Relaxed structures: F-43m CdTe(110) on Fd-3m La2Zr2O7(110)

3 cells of CdTe(110) on 1 of La2Zr2O7(110), with [1-1-2] along [1-10]; the film is strained by −4.6% and −4.6% in the plane and +4.9% along its normal. The learned potential PET-MAD placed the film on the substrate, for up to three pairs of terminations. DFT then relaxed up to 6 Å on each side of the interface, with the rest of the substrate held and the rest of the film rigid, and the same atoms of each slab alone.

The interface (30 Cd, 20 La, 70 O, 30 Te and 20 Zr atoms), relaxed in r2SCAN+rVV10:
170
Lattice="7.6252 0 0 0 10.7837 0 0 0 57.6" pbc="T T F"
O 1.7 8.136 7.129
O 5.925 8.134 7.135
La 3.809 9.623 7.358
Zr 0 9.255 7.455
O 1.493 0.008 7.682
O 6.132 0.007 7.681
O 3.814 0.68 9.003
La 1.927 6.744 9.135
La 5.697 6.744 9.129
O 0 2.134 9.223
O 3.813 5.228 9.212
O 3.81 8.34 9.168
Zr 1.81 1.202 9.298
Zr 5.815 1.199 9.297
O 0 5.549 9.281
O 0.003 8.571 9.288
O 2.254 2.711 10.674
O 5.368 2.712 10.67
O 1.597 10.747 10.82
O 6.027 10.748 10.822
Zr 3.811 4.118 10.981
La 7.624 4.053 10.975
La 3.812 9.314 11.21
Zr 0 9.361 11.201
O 2.242 5.39 11.485
O 5.381 5.387 11.49
O 1.597 8.108 11.463
O 6.028 8.105 11.458
O 3.813 0 13.02
La 1.906 1.348 13.02
La 5.719 1.348 13.02
O 0 2.696 13.02
O 3.813 3.158 13.02
O 0 5.854 13.02
Zr 1.906 6.74 13.02
Zr 5.719 6.74 13.02
O 3.813 7.626 13.02
O 0 10.322 13.02
O 2.233 5.392 14.6
O 5.392 5.392 14.6
O 1.579 8.088 14.6
O 6.046 8.088 14.6
La 0 4.044 14.926
Zr 3.813 4.044 14.926
Zr 0 9.436 14.926
La 3.813 9.436 14.926
O 1.579 0 15.253
O 6.046 0 15.253
O 2.233 2.696 15.253
O 5.392 2.696 15.253
O 3.813 0.462 16.833
Zr 1.906 1.348 16.833
Zr 5.719 1.348 16.833
O 0 2.234 16.833
O 3.813 4.93 16.833
O 0 5.392 16.833
La 1.906 6.74 16.833
La 5.719 6.74 16.833
O 3.813 8.088 16.833
O 0 8.55 16.833
O 1.579 0 18.412
O 6.046 0 18.412
O 2.233 2.696 18.412
O 5.392 2.696 18.412
La 0 4.044 18.739
Zr 3.813 4.044 18.739
Zr 0 9.436 18.739
La 3.813 9.436 18.739
O 2.233 5.392 19.066
O 5.392 5.392 19.066
O 1.579 8.088 19.066
O 6.046 8.088 19.066
O 3.813 0 20.645
La 1.906 1.348 20.645
La 5.719 1.348 20.645
O 0 2.696 20.645
O 3.813 3.158 20.645
O 0 5.854 20.645
Zr 1.906 6.74 20.645
Zr 5.719 6.74 20.645
O 3.813 7.626 20.645
O 0 10.322 20.645
O 2.228 5.394 22.206
O 5.358 5.399 22.188
O 1.583 8.108 22.187
O 6.027 8.135 22.185
La 3.787 9.279 22.46
Zr 0.011 9.381 22.493
La 0.006 4.073 22.655
Zr 3.797 4.112 22.674
O 1.668 10.767 22.787
O 2.233 2.705 22.905
O 5.415 2.726 23.014
O 6.04 10.761 22.997
Zr 1.866 1.221 24.335
O -0.001 8.502 24.349
Zr 5.849 1.322 24.434
O 7.559 5.51 24.38
O 0.067 2.156 24.535
O 3.783 5.16 24.456
La 1.876 6.679 24.547
La 5.639 6.721 24.528
O 3.691 8.316 24.527
O 3.853 0.934 24.867
O 1.524 10.499 25.618
O 6.154 0.18 26.243
Zr 7.594 9.214 26.189
O 5.806 8.298 26.344
La 3.92 9.709 26.361
O 1.198 7.709 26.659
Te 6.73 3.678 28.093
Cd 6.753 0.955 28.316
Te 4.007 6.886 28.52
Te 1.592 10.496 28.778
Cd 1.384 7.605 28.855
Cd 4.288 4.248 29.177
Te 5.452 10.63 30.737
Cd 7.489 4.052 30.79
Cd 5.002 7.857 30.914
Te 2.566 3.271 31.041
Cd 2.799 0.496 31.129
Te 7.61 6.831 31.074
Cd 6.373 0.545 33.362
Te 6.483 3.32 33.361
Cd 3.831 4.14 33.362
Te 3.941 6.915 33.361
Cd 1.289 7.734 33.362
Te 1.399 10.509 33.361
Cd 2.56 0.545 35.783
Te 2.67 3.32 35.782
Cd 0.018 4.14 35.783
Te 0.128 6.915 35.782
Cd 5.102 7.734 35.783
Te 5.212 10.509 35.782
Cd 6.373 0.545 38.204
Te 6.483 3.32 38.203
Cd 3.831 4.14 38.204
Te 3.941 6.915 38.203
Cd 1.289 7.734 38.204
Te 1.399 10.509 38.203
Cd 2.56 0.545 40.625
Te 2.67 3.32 40.624
Cd 0.018 4.14 40.625
Te 0.128 6.915 40.624
Cd 5.102 7.734 40.625
Te 5.212 10.509 40.624
Cd 6.373 0.545 43.047
Te 6.483 3.32 43.045
Cd 3.831 4.14 43.047
Te 3.941 6.915 43.045
Cd 1.289 7.734 43.047
Te 1.399 10.509 43.045
Cd 2.56 0.545 45.468
Te 2.67 3.32 45.466
Cd 0.018 4.14 45.468
Te 0.128 6.915 45.466
Cd 5.102 7.734 45.468
Te 5.212 10.509 45.466
Te 6.414 3.273 47.806
Te 3.872 6.867 47.806
Te 1.33 10.462 47.806
Cd 6.279 0.48 47.991
Cd 3.737 4.074 47.991
Cd 1.195 7.669 47.991
Cd 2.961 0.819 49.691
Cd 0.419 4.414 49.691
Cd 5.503 8.009 49.691
Te 2.827 3.422 50.556
Te 0.285 7.017 50.556
Te 5.369 10.611 50.556

The strained slab of F-43m CdTe(110) alone (30 Cd and 30 Te atoms), relaxed in r2SCAN+rVV10:
60
Lattice="7.6252 0 0 0 10.7837 0 0 0 35.84" pbc="T T F"
Te 6.58 3.406 6.779
Te 4.039 7 6.779
Te 1.496 10.594 6.779
Cd 6.71 0.8 7.635
Cd 4.169 4.394 7.635
Cd 1.628 7.989 7.635
Cd 2.412 0.467 9.341
Cd 7.496 4.062 9.341
Cd 4.954 7.657 9.341
Te 2.548 3.259 9.53
Te 0.006 6.854 9.53
Te 5.09 10.449 9.53
Cd 6.316 0.538 11.868
Te 6.426 3.313 11.867
Cd 3.775 4.132 11.868
Te 3.885 6.907 11.867
Cd 1.233 7.727 11.868
Te 1.343 10.502 11.867
Cd 2.504 0.538 14.289
Te 2.614 3.313 14.288
Cd 7.587 4.132 14.289
Te 0.072 6.907 14.288
Cd 5.046 7.727 14.289
Te 5.155 10.502 14.288
Cd 6.316 0.538 16.71
Te 6.426 3.313 16.709
Cd 3.775 4.132 16.71
Te 3.885 6.907 16.709
Cd 1.233 7.727 16.71
Te 1.343 10.502 16.709
Cd 2.504 0.538 19.131
Te 2.614 3.313 19.13
Cd 7.587 4.132 19.131
Te 0.072 6.907 19.13
Cd 5.046 7.727 19.131
Te 5.155 10.502 19.13
Cd 6.316 0.538 21.552
Te 6.426 3.313 21.551
Cd 3.775 4.132 21.552
Te 3.885 6.907 21.551
Cd 1.233 7.727 21.552
Te 1.343 10.502 21.551
Cd 2.504 0.538 23.973
Te 2.614 3.313 23.972
Cd 7.587 4.132 23.973
Te 0.072 6.907 23.972
Cd 5.046 7.727 23.973
Te 5.155 10.502 23.972
Te 6.357 3.265 26.312
Te 3.815 6.86 26.312
Te 1.274 10.454 26.312
Cd 6.222 0.472 26.497
Cd 3.68 4.067 26.497
Cd 1.139 7.662 26.497
Cd 2.905 0.812 28.197
Cd 0.363 4.407 28.197
Cd 5.446 8.001 28.197
Te 2.77 3.414 29.061
Te 0.229 7.009 29.061
Te 5.312 10.604 29.061
